Relaxed structures from a DFT study of OH adsorbed on Si0.5Ge0.5(100)-(2×1), with one Cl on each dimer atom

They can include metastable forms and reference structures, such as a clean host or a free molecule. Learned potentials proposed many of the starting structures, and made any amorphous part.

A slab (Cl8Ge28H17OSi28, net moment 1 μB), relaxed in r2SCAN+rVV10 with the first 32 atoms held:
82
Lattice="11.0667 0 0 0 11.0667 0 0 0 28" pbc="T T F"
H 3.596 0.844 5.008
H 9.13 0.837 5.006
H 4.705 1.918 5.013
H 10.255 1.961 5.027
H 0.814 3.579 5.035
H 6.37 3.603 5.013
H 1.926 4.693 5.019
H 7.489 4.716 5.039
H 9.122 6.337 5.039
H 3.593 6.367 5
H 4.722 7.495 5.027
H 10.248 7.492 5.04
H 0.82 9.111 5.042
H 6.348 9.117 5.04
H 1.931 10.231 5.012
H 7.464 10.232 5.009
Ge 2.767 0 5.954
Ge 8.3 0 5.954
Si 0 2.767 5.954
Ge 5.533 2.767 5.954
Ge 2.767 5.533 5.954
Si 8.3 5.533 5.954
Si 0 8.3 5.954
Si 5.533 8.3 5.954
Si 1.383 1.383 7.337
Ge 6.917 1.383 7.337
Si 4.15 4.15 7.337
Ge 9.683 4.15 7.337
Si 1.383 6.917 7.337
Si 6.917 6.917 7.337
Ge 4.15 9.683 7.337
Ge 9.683 9.683 7.337
Si 2.734 2.803 8.665
Si 0.039 5.519 8.696
Ge 5.534 5.535 8.721
Ge 2.753 8.28 8.739
Si 8.261 8.292 8.677
Si 5.538 11.061 8.708
Ge 0.003 0.042 8.758
Ge 8.332 2.741 8.779
Ge 4.125 1.403 10.012
Ge 9.647 6.888 10.006
Si 1.375 4.133 10.095
Si 6.938 4.161 10.059
Si 1.401 9.703 10.065
Ge 6.894 9.659 10.122
Si 9.716 1.4 10.216
Ge 4.161 6.922 10.218
Ge 5.562 2.795 11.405
Si 8.27 5.512 11.397
Ge 11.051 8.318 11.37
Si 2.774 11.061 11.383
Si 0.062 2.771 11.535
Ge 2.726 5.473 11.587
Si 5.549 8.319 11.615
Ge 8.331 11.031 11.579
Si 1.434 1.309 12.82
Ge 9.698 4.224 12.847
Si 6.981 6.857 12.837
Ge 6.831 1.361 12.915
Ge 1.299 6.959 12.92
Si 9.763 9.632 12.89
Si 4.101 9.761 12.853
Ge 4.226 4.104 12.957
Si 5 0.438 14.134
Ge 3.265 2.187 14.119
Si 10.55 6.042 14.149
Ge 8.813 7.786 14.09
Ge 2.21 8.908 14.065
Si 0.464 10.626 14.061
Ge 7.965 3.113 14.162
Si 5.451 5.724 14.229
O 4.389 6.926 14.543
H 4.031 7.095 15.428
Cl 6.135 5.036 16.046
Cl 0.051 11.064 16.017
Cl 8.719 2.394 16.052
Cl 2.708 2.71 16.146
Cl 10.989 5.534 16.084
Cl 8.212 8.313 16.104
Cl 5.486 11.002 16.059
Cl 2.54 8.555 16.213

A slab (Cl8Ge28H17OSi28, net moment 1 μB), relaxed in r2SCAN+rVV10 with the first 32 atoms held:
82
Lattice="11.0667 0 0 0 11.0667 0 0 0 28" pbc="T T F"
H 3.596 0.844 5.008
H 9.13 0.837 5.006
H 4.705 1.918 5.013
H 10.255 1.961 5.027
H 0.814 3.579 5.035
H 6.37 3.603 5.013
H 1.926 4.693 5.019
H 7.489 4.716 5.039
H 9.122 6.337 5.039
H 3.593 6.367 5
H 4.722 7.495 5.027
H 10.248 7.492 5.04
H 0.82 9.111 5.042
H 6.348 9.117 5.04
H 1.931 10.231 5.012
H 7.464 10.232 5.009
Ge 2.767 0 5.954
Ge 8.3 0 5.954
Si 0 2.767 5.954
Ge 5.533 2.767 5.954
Ge 2.767 5.533 5.954
Si 8.3 5.533 5.954
Si 0 8.3 5.954
Si 5.533 8.3 5.954
Si 1.383 1.383 7.337
Ge 6.917 1.383 7.337
Si 4.15 4.15 7.337
Ge 9.683 4.15 7.337
Si 1.383 6.917 7.337
Si 6.917 6.917 7.337
Ge 4.15 9.683 7.337
Ge 9.683 9.683 7.337
Si 2.724 2.805 8.672
Si 0.05 5.511 8.7
Ge 5.547 5.526 8.716
Ge 2.744 8.283 8.732
Si 8.256 8.304 8.681
Si 5.545 11.049 8.712
Ge 0.009 0.031 8.754
Ge 8.329 2.752 8.776
Ge 4.113 1.382 9.994
Ge 9.658 6.899 9.981
Si 1.368 4.126 10.129
Si 6.949 4.171 10.081
Si 1.391 9.686 10.081
Si 9.725 1.406 10.183
Ge 4.158 6.914 10.181
Ge 6.903 9.665 10.159
Ge 5.537 2.78 11.377
Si 8.294 5.566 11.395
Ge 11.024 8.306 11.392
Si 2.763 11.053 11.385
Ge 8.343 0.024 11.581
Si 0.023 2.757 11.555
Ge 2.733 5.51 11.585
Si 5.512 8.297 11.604
Si 1.434 1.304 12.833
Si 6.93 6.848 12.834
Si 4.103 9.754 12.843
Ge 6.844 1.412 12.921
Ge 4.212 4.105 12.944
Ge 9.644 4.223 12.853
Ge 1.286 6.971 12.925
Si 9.771 9.678 12.881
Si 5.033 0.426 14.109
Ge 3.305 2.152 14.094
Ge 7.765 3.318 14.132
Si 6.04 5.086 14.13
Ge 8.62 7.984 14.092
Ge 2.249 8.877 14.098
Si 0.49 10.615 14.086
Si 0.103 5.397 14.262
O 1.224 4.255 14.583
H 1.47 3.984 15.481
Cl 11.05 0.061 16.006
Cl 7.865 8.722 15.974
Cl 5.583 5.623 16.054
Cl 10.435 6.07 16.06
Cl 2.755 8.356 16.14
Cl 5.432 11.059 16.066
Cl 2.928 2.47 16.238
Cl 8.322 2.839 16.169

A slab (Cl8Ge28H17OSi28, net moment 1 μB), relaxed in r2SCAN+rVV10 with the first 32 atoms held:
82
Lattice="11.0667 0 0 0 11.0667 0 0 0 28" pbc="T T F"
H 3.596 0.844 5.008
H 9.13 0.837 5.006
H 4.705 1.918 5.013
H 10.255 1.961 5.027
H 0.814 3.579 5.035
H 6.37 3.603 5.013
H 1.926 4.693 5.019
H 7.489 4.716 5.039
H 9.122 6.337 5.039
H 3.593 6.367 5
H 4.722 7.495 5.027
H 10.248 7.492 5.04
H 0.82 9.111 5.042
H 6.348 9.117 5.04
H 1.931 10.231 5.012
H 7.464 10.232 5.009
Ge 2.767 0 5.954
Ge 8.3 0 5.954
Si 0 2.767 5.954
Ge 5.533 2.767 5.954
Ge 2.767 5.533 5.954
Si 8.3 5.533 5.954
Si 0 8.3 5.954
Si 5.533 8.3 5.954
Si 1.383 1.383 7.337
Ge 6.917 1.383 7.337
Si 4.15 4.15 7.337
Ge 9.683 4.15 7.337
Si 1.383 6.917 7.337
Si 6.917 6.917 7.337
Ge 4.15 9.683 7.337
Ge 9.683 9.683 7.337
Si 2.734 2.8 8.659
Si 0.04 5.518 8.687
Ge 5.537 5.533 8.716
Ge 2.746 8.287 8.735
Si 8.264 8.29 8.674
Si 5.54 11.057 8.699
Ge 0.007 0.038 8.759
Ge 8.335 2.74 8.774
Ge 4.123 1.388 10.005
Ge 9.656 6.886 10.006
Si 1.37 4.132 10.085
Si 6.945 4.162 10.055
Si 1.402 9.703 10.078
Ge 6.898 9.662 10.118
Si 9.716 1.4 10.215
Ge 4.16 6.928 10.205
Ge 5.559 2.799 11.376
Si 8.259 5.52 11.385
Ge 11.055 8.319 11.374
Si 2.774 11.057 11.382
Si 0.066 2.766 11.53
Ge 2.71 5.495 11.565
Si 5.532 8.332 11.605
Ge 8.339 11.028 11.578
Si 1.429 1.298 12.817
Ge 9.738 4.273 12.824
Si 6.977 6.893 12.809
Ge 6.782 1.326 12.889
Ge 4.18 4.091 12.904
Ge 1.304 6.965 12.93
Si 9.773 9.637 12.895
Si 4.099 9.764 12.857
Si 0.48 10.614 14.05
Si 4.978 0.431 14.149
Ge 3.256 2.178 14.106
Ge 8.191 2.884 14.102
Si 5.742 5.399 14.101
Ge 8.818 7.787 14.075
Ge 2.233 8.897 14.094
Si 10.558 6.065 14.158
O 6.873 4.288 14.808
H 6.917 4.285 15.779
Cl 4.93 6.254 15.768
Cl 0.041 0.023 15.998
Cl 2.746 2.737 16.142
Cl 10.98 5.511 16.087
Cl 8.208 8.252 16.11
Cl 5.527 11.014 16.065
Cl 8.674 2.432 16.163
Cl 2.584 8.572 16.215
